Relaxed crystal structures

Pt2GaSb (P-6m2), relaxed in r2SCAN+rVV10:
{"group": "P-6m2", "cell": {"a": 3.991, "c": 5.405}, "sites": [["Pt", "2g", 0, 0, 0.2436], ["Ga", "1c", "1/3", "2/3", 0], ["Sb", "1f", "2/3", "1/3", 0.5]]}

Pt2GaSb (Pmn21), relaxed in r2SCAN+rVV10:
{"group": "Pmn2_1", "cell": {"a": 3.809, "b": 6.019, "c": 6.206}, "sites": [["Pt", "2a", 0, 0.7742, 0.19], ["Pt", "2a", 0, 0.2386, 0.3125], ["Ga", "2a", 0, 0.9426, 0.6001], ["Sb", "2a", 0, 0.4334, 0.9181]]}

CsPd2Sb (P63/mmc), relaxed in r2SCAN+rVV10:
{"group": "P6_3/mmc", "cell": {"a": 4.579, "c": 12.736}, "sites": [["Cs", "2c", "1/3", "2/3", 0.25], ["Pd", "4f", "1/3", "2/3", 0.5303], ["Sb", "2a", 0, 0, 0]]}

LiPd2Sb (Fm-3m), relaxed in r2SCAN+rVV10:
{"group": "Fm-3m", "cell": {"a": 6.295}, "sites": [["Li", "4a", 0, 0, 0], ["Pd", "8c", 0.25, 0.25, 0.25], ["Sb", "4b", 0.5, 0.5, 0.5]]}
